Relaxed structures from a DFT study of one Hf atom on free-standing monolayer h-BN with a single N vacancy

They can include metastable forms and reference structures, such as a clean host or a free molecule. Learned potentials proposed many of the starting structures, and made any amorphous part.

A slab (B36HfN35, net moment 1 μB), relaxed in r2SCAN+rVV10:
72
Lattice="14.9964 0 0 -7.4982 12.9873 0 0 0 14" pbc="T T F"
N 7.497 0 5.771
B 6.248 0.722 5.796
B 8.747 0.722 5.799
N 6.247 2.165 5.787
N 8.747 2.165 5.79
B 4.997 2.886 5.829
B 7.497 2.886 5.769
B 9.997 2.886 5.835
N 4.997 4.33 5.786
N 7.497 4.33 5.76
N 9.996 4.33 5.788
B 3.747 5.05 5.796
B 6.247 5.051 5.768
B 8.747 5.051 5.767
B 11.247 5.05 5.795
N -3.75 6.494 5.766
N -1.25 6.491 5.779
N 1.248 6.491 5.781
N 3.748 6.494 5.772
N 6.247 6.495 5.788
N 8.747 6.495 5.783
B -2.5 7.215 5.768
B -0.001 7.214 5.767
B 2.498 7.215 5.773
B 4.997 7.216 5.799
B 7.497 7.217 5.827
B 9.997 7.216 5.792
N -2.502 8.66 5.777
N -0.001 8.658 5.75
N 2.5 8.66 5.785
B -3.751 9.382 5.849
B -1.251 9.38 5.766
B 1.249 9.38 5.771
N -1.252 10.823 5.779
N 1.25 10.823 5.785
B -0.001 11.544 5.772
N 5 0 5.856
N 9.994 0 5.864
N 3.752 2.167 5.942
N -0.001 4.323 5.933
N 2.499 4.329 5.856
N 12.495 4.329 5.858
B -1.25 5.047 5.854
B 1.247 5.047 5.853
N -4.999 8.658 5.852
N 4.997 8.658 5.862
N 7.497 8.656 5.938
B 3.749 9.382 5.859
N -3.753 10.825 5.929
N 3.751 10.826 5.939
B -2.502 11.545 5.852
B 2.5 11.545 5.86
B 3.756 0.722 5.988
B 11.238 0.722 6
N 11.241 2.167 5.955
B 2.5 2.89 5.985
B 12.493 2.891 5.996
B 6.244 9.376 5.986
B 8.75 9.376 5.982
B -0.002 2.889 6.145
B -4.993 11.543 6.138
B 4.991 11.544 6.147
N 2.525 0.004 6.221
N 12.468 0.004 6.237
N 1.263 2.181 6.216
N 13.73 2.182 6.23
N 6.239 10.804 6.21
N 8.756 10.803 6.208
B 1.345 0.775 6.611
B 13.646 0.778 6.634
B 7.498 11.45 6.576
Hf -7.487 12.967 8.25

A slab (B36HfN35, net moment 1 μB), relaxed in r2SCAN+rVV10:
72
Lattice="14.9964 0 0 -7.4982 12.9873 0 0 0 14" pbc="T T F"
N 7.474 4.316 5.847
N 9.975 4.319 5.832
B 8.725 5.038 5.828
B 11.224 5.042 5.814
N -1.267 6.486 5.801
N 1.233 6.485 5.84
N 8.727 6.48 5.831
N 11.229 6.483 5.78
B -2.518 7.205 5.786
B -0.016 7.208 5.815
B 9.978 7.2 5.812
N -2.515 8.648 5.8
N -0.014 8.651 5.814
B -1.265 9.37 5.814
N -1.266 10.813 5.84
B 6.227 0.709 5.884
B 8.733 0.711 5.892
N 6.223 2.151 5.881
N 8.725 2.154 5.877
B 4.972 2.871 5.907
B 7.475 2.873 5.862
B 9.976 2.876 5.895
N -0.023 4.323 5.926
N 2.475 4.315 5.917
N 4.974 4.314 5.881
N 12.473 4.328 5.858
B -1.273 5.045 5.858
B 1.228 5.043 5.889
B 3.727 5.039 5.884
B 6.225 5.038 5.861
N 3.73 6.483 5.868
N 6.227 6.48 5.875
B 2.484 7.21 5.857
B 4.982 7.208 5.89
B 7.478 7.202 5.892
N 9.984 8.639 5.856
N 2.488 8.653 5.874
N 4.986 8.652 5.945
B -3.766 9.364 5.856
B 1.238 9.373 5.853
B 3.74 9.378 5.945
N -3.767 10.807 5.925
N 1.239 10.816 5.875
B -2.518 11.53 5.889
B -0.013 11.534 5.858
B 2.493 11.538 5.946
N -2.525 12.974 5.917
N -0.019 12.977 5.87
N 2.487 12.98 5.947
B 3.722 0.704 5.999
N 3.719 2.148 5.978
N 11.222 2.161 5.996
B 2.47 2.873 5.999
B 12.467 2.892 6.003
N 7.482 8.639 5.993
B 6.237 9.374 6.049
B 8.738 9.351 6
N 3.746 10.821 6.017
B 11.236 0.715 6.051
N 1.215 2.151 6.133
B -0.039 2.891 6.096
B -5.015 11.509 6.095
N -5.028 12.964 6.132
N 13.705 2.194 6.206
N 8.752 10.773 6.204
B 4.996 11.543 6.196
N 12.479 0.003 6.258
B 1.228 0.71 6.338
N 6.242 10.806 6.257
B 13.655 0.801 6.641
B 7.521 11.425 6.64
Hf 0.093 0.053 8.22

A slab (B36HfN35, net moment 1 μB), relaxed in r2SCAN+rVV10:
72
Lattice="14.9964 0 0 -7.4982 12.9873 0 0 0 14" pbc="T T F"
Hf 7.49 12.971 5.739
B 1.346 0.776 7.364
B 13.646 0.777 7.374
B 7.497 11.442 7.402
N 2.526 0.004 7.755
N 12.469 0.004 7.772
N 1.264 2.183 7.757
N 13.729 2.184 7.768
B -0.001 2.891 7.841
N 6.238 10.802 7.781
N 8.756 10.801 7.778
B -4.993 11.543 7.845
B 4.991 11.543 7.854
B 3.756 0.722 7.991
B 11.239 0.722 8.012
N 3.753 2.167 8.033
B 2.502 2.892 7.99
B 12.493 2.891 8.011
B 6.244 9.375 8.013
B 8.751 9.375 8.015
N 5 0 8.133
N 9.995 0 8.149
N 11.242 2.167 8.059
N -0.001 4.324 8.058
N 2.499 4.33 8.128
B -1.249 5.048 8.15
B 1.248 5.048 8.138
N 4.997 8.658 8.143
N 7.497 8.655 8.061
B 3.749 9.382 8.148
N -3.753 10.825 8.062
N 3.752 10.825 8.068
B -2.502 11.545 8.143
N 7.497 0 8.236
B 6.247 0.722 8.203
B 8.747 0.722 8.213
N 6.247 2.165 8.211
N 8.747 2.165 8.225
B 4.997 2.886 8.16
B 7.497 2.886 8.24
B 9.998 2.886 8.182
N -2.501 4.33 8.15
N 4.998 4.329 8.208
N 9.997 4.329 8.231
B 3.748 5.05 8.196
B 6.247 5.051 8.237
B 8.747 5.051 8.249
B 11.247 5.05 8.22
N -3.75 6.494 8.249
N -1.25 6.491 8.231
N 1.248 6.491 8.221
N 3.748 6.494 8.227
N 6.248 6.495 8.22
N 8.747 6.495 8.23
B -2.5 7.215 8.245
B -0.001 7.214 8.241
B 2.498 7.215 8.23
B 4.998 7.216 8.206
B 7.497 7.217 8.181
B 9.997 7.216 8.22
N -4.999 8.658 8.151
N -2.502 8.66 8.233
N 2.5 8.66 8.225
B -3.752 9.382 8.153
B -1.251 9.38 8.243
B 1.249 9.38 8.241
N -1.253 10.823 8.226
N 1.251 10.823 8.229
B -0.001 11.545 8.237
B 2.5 11.545 8.152
N 7.497 4.33 8.252
N -0.001 8.658 8.261

A slab (B36HfN35, net moment 1 μB), relaxed in r2SCAN+rVV10:
72
Lattice="14.9964 0 0 -7.4982 12.9873 0 0 0 14" pbc="T T F"
Hf 0.087 0.06 5.78
B 13.655 0.804 7.366
B 7.522 11.426 7.357
N 12.48 0.004 7.746
B 1.228 0.709 7.664
N 6.243 10.807 7.739
N 13.705 2.194 7.806
N 8.752 10.772 7.791
B 4.997 11.543 7.804
N 1.215 2.151 7.87
B -0.039 2.891 7.911
B 6.237 9.374 7.946
B -5.015 11.508 7.902
N -5.029 12.964 7.868
B 3.722 0.704 7.998
B 11.237 0.715 7.955
N 3.719 2.148 8.019
N 11.222 2.161 8.013
B 2.47 2.872 7.999
B 12.467 2.893 8.008
N 7.482 8.638 8
B 8.738 9.351 7.994
N 3.746 10.821 7.984
B 6.227 0.708 8.112
B 8.733 0.711 8.11
N 6.223 2.151 8.114
N 8.725 2.154 8.125
B 4.972 2.871 8.088
B 7.475 2.873 8.136
B 9.976 2.876 8.111
N -0.023 4.323 8.08
N 2.475 4.314 8.08
N 4.974 4.314 8.113
B -1.272 5.045 8.148
B 1.228 5.043 8.111
B 3.727 5.039 8.112
B 6.225 5.038 8.134
N 3.731 6.483 8.128
N 6.227 6.48 8.119
B 2.484 7.209 8.141
B 4.982 7.208 8.105
B 7.478 7.202 8.102
N 9.984 8.639 8.139
N 2.488 8.653 8.125
N 4.986 8.652 8.052
B -3.766 9.363 8.139
B 1.238 9.373 8.146
B 3.74 9.378 8.054
N -3.766 10.807 8.07
N 1.24 10.816 8.125
B -2.518 11.53 8.107
B -0.013 11.534 8.141
B 2.493 11.538 8.056
N -2.525 12.974 8.079
N -0.019 12.977 8.129
N 2.487 12.98 8.057
N 7.474 4.316 8.15
N 9.975 4.319 8.172
N 12.473 4.328 8.151
B 8.725 5.038 8.171
B 11.224 5.043 8.191
N -1.267 6.486 8.201
N 1.233 6.485 8.16
N 8.727 6.48 8.165
N 11.229 6.483 8.22
B -2.518 7.205 8.214
B -0.016 7.208 8.185
B 9.978 7.2 8.184
N -2.515 8.648 8.196
N -0.013 8.651 8.185
B -1.265 9.37 8.182
N -1.266 10.813 8.156

A slab (B36HfN35, net moment 1 μB), relaxed in r2SCAN+rVV10:
72
Lattice="14.9964 0 0 -7.4982 12.9873 0 0 0 14" pbc="T T F"
B -7.431 12.938 6.007
B 1.29 0.838 6.543
B 7.414 11.444 6.567
N 2.505 0.029 6.759
N 8.724 10.8 6.78
B -5.031 11.561 6.794
B 3.74 0.738 6.965
N 1.249 2.223 7.021
B -3.777 9.398 7.048
B 8.728 9.379 7.001
N -3.78 10.839 6.95
B -2.53 11.558 7.03
N 4.983 0.014 7.052
B 6.229 0.733 7.148
N 3.741 2.185 7.077
B 2.505 2.923 7.125
N -2.528 8.678 7.129
N 7.477 8.654 7.122
N 9.977 8.665 7.086
B -1.279 9.397 7.141
N -1.281 10.837 7.114
N 6.199 10.795 7.064
N 7.474 0.01 7.194
N 6.238 2.175 7.193
B 4.99 2.899 7.176
B 0.007 2.967 7.196
N -0.003 4.393 7.21
N 2.493 4.357 7.236
B 1.247 5.09 7.221
N -1.274 6.523 7.226
N 1.232 6.521 7.239
N 8.733 6.498 7.227
N 11.227 6.51 7.222
B -2.525 7.239 7.194
B -0.023 7.237 7.216
B 7.483 7.216 7.212
B 9.978 7.227 7.182
N -0.03 8.675 7.193
N 2.466 8.659 7.248
B 1.219 9.388 7.216
B 3.713 9.362 7.244
B 6.219 9.357 7.17
N 1.212 10.829 7.22
N 3.692 10.793 7.235
B 4.932 11.497 7.231
B -0.033 11.555 7.175
N 9.964 0 7.299
B 8.722 0.728 7.262
N 8.738 2.171 7.294
B 7.489 2.893 7.257
B 9.994 2.888 7.339
N 4.988 4.339 7.254
N 7.488 4.335 7.277
N 9.987 4.334 7.307
N -2.517 4.358 7.302
B -1.268 5.086 7.251
B 3.742 5.066 7.262
B 6.238 5.056 7.273
B 8.737 5.055 7.273
B 11.229 5.07 7.279
N 3.732 6.503 7.286
N 6.234 6.497 7.276
B 2.481 7.226 7.259
B 4.982 7.213 7.282
N 4.971 8.65 7.272
B 2.459 11.542 7.256
B 11.217 0.709 7.402
N 11.249 2.164 7.411
N -1.219 2.277 7.446
B 12.493 2.918 7.393
N 4.915 12.904 7.477
Hf 14.246 0.44 7.994

A slab (B36HfN35, net moment 1 μB), relaxed in r2SCAN+rVV10:
72
Lattice="14.9964 0 0 -7.4982 12.9873 0 0 0 14" pbc="T T F"
N -0.043 8.641 5.93
B -1.293 9.364 5.941
B 1.206 9.361 5.934
N -1.296 10.808 5.924
N 1.199 10.802 5.942
B -0.047 11.528 5.925
N -0.045 12.972 5.934
B 6.211 0.711 5.957
B 8.701 0.704 6.019
N 6.225 2.155 5.982
B 4.985 2.881 6.036
B 7.477 2.874 6.009
N 4.981 4.325 6.014
N 7.476 4.319 6.022
B 6.23 5.044 6.016
B 3.737 5.055 6.021
N -1.285 6.476 6.027
N 1.22 6.485 5.997
N 3.726 6.492 5.986
N 6.224 6.488 6.037
B -2.535 7.198 6.019
B -0.038 7.199 5.982
B 2.468 7.204 5.971
B 4.975 7.211 6.03
N -2.542 8.643 5.981
N 2.459 8.641 5.951
B -3.789 9.368 6.031
B 3.705 9.358 6.043
N -3.791 10.811 6.048
B -2.542 11.533 5.981
N -2.537 12.977 5.983
B 3.722 0.711 6.129
N 8.72 2.148 6.051
N 3.737 2.163 6.139
B 9.979 2.859 6.138
N 2.489 4.339 6.094
N 9.974 4.307 6.093
B -1.28 5.034 6.125
B 8.727 5.035 6.053
B 11.225 5.026 6.1
B 1.228 5.052 6.1
N 8.719 6.483 6.063
N 11.215 6.475 6.058
B 7.471 7.208 6.077
B 9.966 7.205 6.065
N 4.966 8.651 6.095
N 9.955 8.654 6.079
N 3.687 10.788 6.123
B 2.442 11.521 6.059
N 2.433 12.961 6.114
B 2.524 2.917 6.229
N -0.016 4.337 6.198
N 12.473 4.297 6.152
N 7.462 8.656 6.15
B 6.211 9.371 6.212
B 8.706 9.383 6.15
N 8.694 10.838 6.241
B -5.027 11.538 6.202
N 11.218 2.128 6.293
B 12.488 2.84 6.278
N -5.006 12.967 6.3
B 11.168 0.673 6.386
N -1.241 2.159 6.419
B -0.027 2.914 6.39
N 6.201 10.819 6.398
B 4.895 11.511 6.421
B 7.458 11.561 6.425
N 1.28 2.21 6.486
N 4.812 12.89 6.749
B 1.336 0.697 6.777
Hf 14.065 0.531 7.62
B 0.925 1.668 8.076

A slab (B36HfN35, net moment 1 μB), relaxed in r2SCAN+rVV10:
72
Lattice="14.9964 0 0 -7.4982 12.9873 0 0 0 14" pbc="T T F"
Hf 14.244 0.437 6.007
N -1.22 2.278 6.544
N 4.915 12.904 6.535
B 11.217 0.709 6.603
N 11.249 2.163 6.59
B 12.492 2.918 6.606
N 9.964 0 6.704
B 8.722 0.728 6.734
N 8.738 2.17 6.703
B 7.489 2.893 6.738
B 9.994 2.887 6.664
N 4.988 4.339 6.737
N 7.488 4.335 6.725
N 9.987 4.334 6.702
N -2.517 4.357 6.704
B 3.742 5.066 6.731
B 6.239 5.056 6.728
B 8.737 5.055 6.736
B 11.228 5.069 6.732
N 3.732 6.503 6.716
N 6.234 6.497 6.734
B 2.481 7.226 6.745
B 4.982 7.213 6.728
N 4.971 8.649 6.745
N 7.474 0.009 6.798
B 6.229 0.732 6.839
N 6.237 2.175 6.793
B 4.99 2.898 6.808
B 0.007 2.967 6.792
N -0.003 4.393 6.784
N 2.493 4.356 6.75
B -1.268 5.086 6.751
B 1.246 5.09 6.773
N -1.274 6.522 6.782
N 1.232 6.521 6.762
N 8.733 6.497 6.789
N 11.226 6.509 6.794
B -2.525 7.238 6.818
B -0.023 7.237 6.789
B 7.483 7.216 6.804
B 9.978 7.226 6.834
N -0.03 8.675 6.813
N 2.466 8.659 6.761
B 1.219 9.388 6.789
B 3.713 9.362 6.769
B 6.219 9.356 6.849
N 1.212 10.828 6.783
N 3.692 10.793 6.78
B 2.459 11.542 6.75
B 4.932 11.497 6.784
B -0.033 11.554 6.821
N 4.982 0.014 6.933
N 3.741 2.185 6.903
B 2.505 2.922 6.856
N -2.528 8.678 6.881
N 7.476 8.654 6.897
N 9.977 8.665 6.929
B -1.279 9.396 6.863
N -1.281 10.837 6.883
B 3.74 0.738 7.018
N 1.249 2.222 6.962
B -3.777 9.398 6.96
B 8.728 9.379 7.013
N -3.78 10.84 7.048
N 6.198 10.794 6.953
B -2.53 11.558 6.962
N 2.506 0.03 7.23
N 8.725 10.801 7.226
B -5.03 11.562 7.204
B 1.292 0.841 7.448
B 7.415 11.447 7.441
B -7.427 12.944 7.993

A slab (B36HfN35, net moment 1 μB), relaxed in r2SCAN+rVV10:
72
Lattice="14.9964 0 0 -7.4982 12.9873 0 0 0 14" pbc="T T F"
Hf 14.234 0.425 6.008
N -1.223 2.275 6.523
B 11.215 0.706 6.622
N 11.246 2.16 6.595
B 12.49 2.915 6.595
N 4.913 12.901 6.564
B 8.72 0.726 6.741
N 8.736 2.168 6.704
B 7.487 2.891 6.732
B 9.992 2.885 6.664
N 4.987 4.337 6.724
N 7.486 4.333 6.72
N 9.985 4.332 6.695
N 2.491 4.354 6.724
N 12.477 4.355 6.687
B -1.27 5.084 6.727
B 1.244 5.087 6.747
B 3.74 5.064 6.717
B 6.237 5.054 6.724
B 8.735 5.053 6.732
B 11.226 5.067 6.72
N 1.23 6.519 6.747
N 3.73 6.501 6.716
N 6.232 6.495 6.74
B 2.479 7.223 6.744
B 4.98 7.211 6.739
N 2.464 12.985 6.724
N 7.472 0.007 6.797
B 6.226 0.731 6.828
N 6.235 2.173 6.78
B 2.502 2.92 6.827
B 4.988 2.896 6.79
B 0.005 2.964 6.763
N -0.005 4.39 6.753
N -1.276 6.52 6.761
N 8.731 6.495 6.788
N 11.224 6.508 6.78
B -2.528 7.236 6.802
B -0.025 7.235 6.775
B 7.481 7.214 6.811
B 9.976 7.224 6.828
N 4.969 8.647 6.77
N -0.032 8.672 6.807
N 2.464 8.657 6.775
B 1.217 9.386 6.797
B 3.711 9.36 6.795
N 1.21 10.826 6.797
N 3.689 10.79 6.813
B 2.457 11.54 6.774
B 4.93 11.495 6.817
B -0.035 11.552 6.823
N 4.98 0.012 6.916
N 1.247 2.219 6.931
N 3.739 2.183 6.877
N -2.53 8.676 6.867
N 7.474 8.652 6.912
N 9.975 8.663 6.924
B -1.282 9.394 6.854
B 6.217 9.354 6.874
N -1.283 10.834 6.875
B -2.532 11.556 6.95
B 3.737 0.736 6.996
B -3.779 9.396 6.95
B 8.727 9.377 7.019
N -3.781 10.838 7.037
N 6.196 10.792 6.983
N 2.504 0.029 7.211
N 8.724 10.8 7.23
B -5.031 11.56 7.195
B 1.292 0.842 7.428
B 7.417 11.447 7.456
B -7.422 12.95 7.992

A slab (B36HfN35, net moment 1 μB), relaxed in r2SCAN+rVV10:
72
Lattice="14.9964 0 0 -7.4982 12.9873 0 0 0 14" pbc="T T F"
N 1.238 6.504 5.848
N 3.739 6.499 5.847
B 2.489 7.221 5.835
N -0.017 8.667 5.841
N 4.992 4.335 5.917
B 3.741 5.056 5.897
B 6.241 5.054 5.926
N -1.263 6.505 5.921
N 6.24 6.496 5.922
B -2.515 7.226 5.926
B -0.013 7.225 5.861
B 4.989 7.218 5.902
N -2.518 8.67 5.919
N 2.484 8.662 5.853
B -1.268 9.39 5.889
B 1.235 9.385 5.865
N -1.27 10.832 5.919
N 1.233 10.828 5.927
B -0.018 11.551 5.928
N 4.99 0.009 6.024
N 7.486 0.006 5.961
B 6.237 0.729 5.977
N 6.244 2.171 5.974
B 4.99 2.893 5.98
B 7.495 2.89 6.004
N 2.492 4.34 5.971
N 7.493 4.332 5.976
B 1.246 5.067 5.967
B 8.742 5.051 6.005
N 8.739 6.494 5.978
N 11.235 6.501 5.96
B 7.487 7.218 5.985
B 9.985 7.221 5.979
N 4.985 8.658 5.98
N 9.985 8.66 6.028
B -3.769 9.392 6.013
B 3.733 9.374 5.976
B -2.52 11.554 6.012
B 8.731 0.725 6.06
N 3.743 2.177 6.085
N 8.747 2.168 6.094
B 2.493 2.904 6.141
N 9.993 4.327 6.093
N 0.001 4.36 6.13
B -1.258 5.07 6.069
B 11.235 5.063 6.057
N 7.484 8.656 6.093
N -3.773 10.836 6.097
N 3.722 10.806 6.141
B 2.478 11.54 6.078
B 3.748 0.732 6.16
B 9.999 2.885 6.203
N -2.513 4.354 6.159
B 6.229 9.375 6.151
B 8.738 9.374 6.165
N 2.471 12.986 6.166
B -5.015 11.553 6.327
N 2.521 0.022 6.404
N 1.263 2.211 6.444
N 11.25 2.163 6.448
N 8.74 10.792 6.407
B 11.191 0.693 6.494
B 12.494 2.949 6.489
B 0.019 2.961 6.489
N 6.214 10.787 6.453
B 4.943 11.489 6.499
B 1.33 0.789 6.764
B 7.481 11.441 6.768
N -1.241 2.366 6.883
N 4.828 12.879 6.891
B -7.276 12.86 7.566
Hf 13.476 0.882 8.165

A slab (B36HfN35, net moment 1 μB), relaxed in r2SCAN+rVV10:
72
Lattice="14.9964 0 0 -7.4982 12.9873 0 0 0 14" pbc="T T F"
B -7.43 12.948 6.006
B 1.287 0.843 6.557
B 7.412 11.45 6.557
N 2.5 0.033 6.781
N 8.72 10.805 6.78
B -5.035 11.565 6.806
B 3.734 0.741 6.995
N 1.243 2.224 7.042
B -3.782 9.401 7.048
B 8.723 9.382 6.991
N -3.785 10.843 6.963
N 6.193 10.797 7.041
N 4.977 0.017 7.082
N 3.736 2.188 7.108
B 2.499 2.925 7.15
N -2.533 8.681 7.125
N 7.471 8.657 7.103
N 9.971 8.668 7.078
B -1.285 9.399 7.143
B 6.214 9.359 7.147
N -1.287 10.84 7.128
B -2.535 11.561 7.051
N 7.468 0.012 7.216
B 6.223 0.736 7.176
N 6.232 2.178 7.219
B 4.984 2.901 7.201
B 0.001 2.97 7.209
N -0.009 4.396 7.214
B -1.274 5.089 7.246
B 1.241 5.093 7.225
N -1.279 6.526 7.216
N 1.227 6.524 7.233
N 8.727 6.5 7.215
N 11.221 6.513 7.208
B -2.531 7.241 7.183
B -0.028 7.24 7.208
B 7.477 7.219 7.197
B 9.972 7.229 7.17
N -0.035 8.678 7.189
N 2.461 8.662 7.236
B 1.214 9.391 7.212
B 3.708 9.365 7.227
N 1.207 10.832 7.223
N 3.687 10.796 7.217
B 4.927 11.5 7.209
B -0.039 11.557 7.189
N 9.959 0.003 7.299
B 8.716 0.731 7.275
N 8.733 2.173 7.306
B 7.483 2.896 7.272
B 9.989 2.89 7.34
N 4.983 4.342 7.268
N 7.482 4.338 7.282
N 9.982 4.337 7.302
N 2.487 4.359 7.251
N 12.474 4.361 7.294
B 3.737 5.069 7.27
B 6.233 5.059 7.276
B 8.731 5.058 7.269
B 11.223 5.072 7.269
N 3.726 6.506 7.281
N 6.228 6.5 7.266
B 2.475 7.229 7.251
B 4.976 7.216 7.27
N 4.966 8.653 7.251
B 2.454 11.545 7.251
B 11.212 0.712 7.395
N 11.243 2.166 7.409
B 12.487 2.921 7.393
N -1.226 2.281 7.458
N 4.911 12.907 7.457
Hf 14.237 0.439 7.993

A slab (B36HfN35, net moment 1 μB), relaxed in r2SCAN+rVV10:
72
Lattice="14.9964 0 0 -7.4982 12.9873 0 0 0 14" pbc="T T F"
Hf 13.474 0.877 5.833
B -7.278 12.859 6.436
N -1.24 2.365 7.11
N 4.829 12.878 7.112
B 1.331 0.788 7.233
B 7.481 11.439 7.235
B 11.192 0.692 7.507
N 1.264 2.211 7.549
N 11.251 2.162 7.549
B 12.495 2.948 7.505
B 0.021 2.96 7.503
B 4.945 11.488 7.506
N 2.522 0.021 7.593
N 6.215 10.786 7.553
N 8.74 10.791 7.594
B -5.014 11.553 7.672
B 3.75 0.732 7.836
B 10.001 2.884 7.794
N -2.512 4.353 7.834
B 8.739 9.373 7.838
N 2.472 12.985 7.836
B 8.732 0.724 7.939
N 3.745 2.176 7.909
N 8.749 2.168 7.903
B 2.495 2.904 7.853
N 9.995 4.326 7.903
N 0.002 4.359 7.862
B -1.256 5.069 7.924
B 11.237 5.062 7.939
N 7.485 8.655 7.913
B 6.231 9.374 7.856
N -3.772 10.835 7.901
N 3.723 10.805 7.866
B 2.48 11.54 7.926
N 4.992 0.008 7.972
N 7.487 0.006 8.036
B 6.238 0.728 8.019
N 6.245 2.171 8.021
B 4.992 2.892 8.016
B 7.496 2.89 7.992
N 2.494 4.34 8.024
N 7.494 4.331 8.021
B 8.743 5.05 7.993
B 1.247 5.066 8.028
N 8.74 6.493 8.023
N 11.236 6.5 8.037
B 7.489 7.217 8.019
B 9.986 7.22 8.021
N 4.986 8.657 8.028
N 9.986 8.659 7.974
B -3.767 9.391 7.987
B 3.734 9.374 8.031
B -2.519 11.553 7.986
N 4.993 4.334 8.08
B 3.743 5.056 8.101
B 6.243 5.053 8.074
N -1.262 6.504 8.074
N 1.239 6.503 8.15
N 6.241 6.495 8.082
B -2.513 7.226 8.071
B -0.012 7.224 8.136
B 4.991 7.217 8.103
N -2.517 8.669 8.08
B -1.267 9.389 8.11
B 1.236 9.385 8.137
N -1.269 10.831 8.079
N 1.234 10.827 8.075
B -0.017 11.55 8.071
N 3.74 6.498 8.155
B 2.49 7.22 8.167
N -0.016 8.667 8.158
N 2.486 8.662 8.152
